Relaxed surfaces of La2GeGaBe2 (P63mc)

Miller indices refer to the conventional cell with roughly a = 4.1 Å, c = 18.0 Å. A slab's termination, or an adsorbate's site, needn't be the most stable one. Unless it was free, the lattice is the bulk crystal's, which may come from another functional.

A (10-14) slab (16 Be, 8 Ga, 8 Ge and 16 La atoms, net moment 6.5 μB), relaxed in r2SCAN with the first 24 atoms held:
48
Lattice="4.0876 0 0 0 22.7068 0 0 0 24.8758" pbc="T T F"
Be 2.044 3.501 10.591
Be 0 9.174 10.587
Ge 2.044 14.851 10.588
Ga 0 20.541 10.599
La 2.044 0.287 11.046
La 2.044 11.64 11.046
La 0 5.979 11.058
La 0 17.332 11.058
Ge 0 2.762 11.511
Ga 2.044 8.452 11.521
Be 0 14.119 11.513
Be 2.044 19.791 11.51
Be 0 1.294 13.358
Be 2.044 6.966 13.355
Ge 0 12.644 13.355
Ga 2.044 18.334 13.366
La 2.044 3.771 13.825
La 0 9.433 13.813
La 2.044 15.125 13.825
La 0 20.786 13.813
Ge 2.044 0.555 14.278
Ga 0 6.244 14.288
Be 2.044 11.911 14.281
Be 0 17.584 14.277
Ga 2.044 0.04 8.042
Ge 0 17.159 8.007
Be 2.044 11.45 8.111
Be 0 5.785 8.193
La 2.044 19.492 8.209
La 0 2.53 8.31
La 0 13.968 8.315
La 2.044 8.245 8.353
Ge 2.044 4.937 8.699
Ga 0 10.759 8.681
Be 0 22.025 8.701
Be 2.044 16.403 8.806
Be 2.044 21.709 16.061
Be 0 4.695 16.156
Ge 2.044 10.49 16.17
Ga 0 16.084 16.186
La 0 12.906 16.505
La 0 1.443 16.577
La 2.044 7.178 16.551
Be 0 9.657 16.678
Be 2.044 15.416 16.749
La 2.044 18.612 16.674
Ga 2.044 3.95 16.844
Ge 0 20.939 16.854

A (0001) slab (4 Be, 2 Ga, 2 Ge and 4 La atoms, net moment 1.2 μB), relaxed in r2SCAN with the first 6 atoms held:
12
Lattice="4.0876 0 0 -2.0438 3.5399 0 0 0 31.1867" pbc="T T F"
Be 2.044 1.18 12.263
Ge 0 2.36 12.259
La 0 0 14.491
Be 2.044 1.18 16.696
Ga 0 2.36 16.714
La 0 0 18.91
Ga 2.044 1.18 8.021
Be 0 2.36 8.016
La 0 0 10.003
Ge 2.044 1.18 21.142
Be 0 2.36 21.242
La 0 0 23.271

A (10-13) slab (16 Be, 8 Ga, 8 Ge and 16 La atoms, net moment 6.6 μB), relaxed in r2SCAN with the first 17 atoms held:
48
Lattice="4.0876 0 0 2.0438 20.6853 0 0 0 28.0472" pbc="T T F"
Ga 2.044 10.288 11.88
Ga 2.044 20.327 12.386
La 2.044 2.133 12.501
Ge 4.088 4.647 12.63
Ge 4.088 14.687 13.137
La 2.044 17.208 13.27
Be 4.088 19.706 13.389
Be 2.044 9.06 13.896
La 4.088 11.566 14.02
Be 2.044 14.085 14.152
Be 4.088 3.44 14.658
La 2.044 5.957 14.789
Ga 4.088 8.47 14.918
Ga 4.088 18.51 15.424
La 4.088 0.315 15.539
Ge 2.044 2.83 15.668
Ge 2.044 12.87 16.175
Be 2.044 12.816 8.13
La 4.088 15.142 8.127
La 2.044 9.635 8.775
Ga 4.088 12.139 8.794
Be 4.088 7.207 8.993
Ga 2.044 1.509 9.544
La 4.088 4.002 9.487
Ge 2.044 6.437 9.587
Ge 2.044 16.517 10.069
Be 4.088 0.875 10.288
La 4.088 19.049 10.291
Be 4.088 10.825 10.819
La 2.044 13.39 11.029
Be 4.088 15.899 11.125
Be 2.044 5.196 11.609
La 4.088 7.791 11.825
La 4.088 15.407 16.272
Be 2.044 17.988 16.508
Be 4.088 7.138 16.955
La 2.044 9.663 17.09
Be 4.088 12.351 17.216
Be 2.044 1.545 17.63
Ga 2.044 6.489 17.747
La 4.088 4.024 17.836
Ge 4.088 0.899 18.528
Ga 2.044 16.776 18.506
La 4.088 19.278 18.703
Be 4.088 16.129 19.126
La 2.044 13.759 19.227
Ge 4.088 11.214 19.279
Be 2.044 10.831 19.89

A (11-28) slab (28 Be, 14 Ga, 14 Ge and 28 La atoms, net moment 15.4 μB), relaxed in r2SCAN with the first 36 atoms held:
84
Lattice="7.0799 0 0 0 24.1336 0 0 0 24.675" pbc="T T F"
La 0 0.962 10.827
Ge 1.18 3.983 10.83
Be 5.9 3.987 10.833
La 0 7.01 10.839
Ga 1.18 10.029 10.842
Be 5.9 10.016 10.83
La 0 13.029 10.827
Be 1.18 16.053 10.833
Ge 5.9 16.05 10.83
La 0 19.077 10.839
Be 1.18 22.083 10.83
Ga 5.9 22.096 10.842
Be 2.36 2.602 12.337
Ge 4.72 2.599 12.334
La 3.54 5.625 12.343
Be 2.36 8.631 12.333
Ga 4.72 8.645 12.345
La 3.54 11.645 12.33
Ge 2.36 14.666 12.334
Be 4.72 14.669 12.337
La 3.54 17.692 12.343
Ga 2.36 20.711 12.345
Be 4.72 20.698 12.333
La 3.54 23.711 12.33
Ge 1.18 1.214 13.837
Be 5.9 1.217 13.84
La 0 4.241 13.846
Be 5.9 7.247 13.836
Ga 1.18 7.26 13.848
La 0 10.26 13.833
Be 1.18 13.284 13.84
Ge 5.9 13.281 13.837
La 0 16.307 13.846
Be 1.18 19.313 13.836
Ga 5.9 19.327 13.848
La 0 22.327 13.833
La 0 3.865 7.898
Ge 1.137 6.845 7.926
La 0.033 9.817 7.935
La 0 15.932 7.898
Ge 5.943 18.911 7.926
La 7.047 21.884 7.935
Be 1.095 0.705 8.015
Ga 5.956 0.86 7.964
Be 5.985 12.771 8.015
Ga 1.124 12.927 7.964
Be 6.03 6.722 8.15
Be 1.05 18.789 8.15
La 3.528 2.34 9.304
Ge 4.687 5.333 9.307
Be 2.34 5.397 9.336
La 3.516 8.367 9.309
Ga 4.667 11.399 9.295
La 3.552 14.407 9.304
Ge 2.393 17.399 9.307
Be 4.74 17.464 9.336
La 3.563 20.434 9.309
Ga 2.413 23.466 9.295
Be 2.351 11.456 9.352
Be 4.729 23.522 9.352
La 3.557 2.868 15.344
Be 2.339 5.828 15.343
Be 4.725 11.86 15.319
La 3.523 14.935 15.344
Be 4.741 17.895 15.343
Be 2.355 23.927 15.319
Ga 4.67 5.858 15.362
La 3.552 8.892 15.382
Ge 2.386 11.95 15.376
Ga 2.41 17.924 15.362
La 3.528 20.959 15.382
Ge 4.694 24.017 15.376
Be 1.049 10.528 16.51
Be 6.031 22.595 16.51
Be 6.014 4.531 16.634
Be 1.065 16.598 16.634
Ge 5.932 10.411 16.731
Ge 1.148 22.478 16.731
La 0.063 1.32 16.767
Ga 1.146 4.336 16.756
La 7.058 7.456 16.759
La 7.017 13.387 16.767
Ga 5.934 16.403 16.756
La 0.022 19.523 16.759
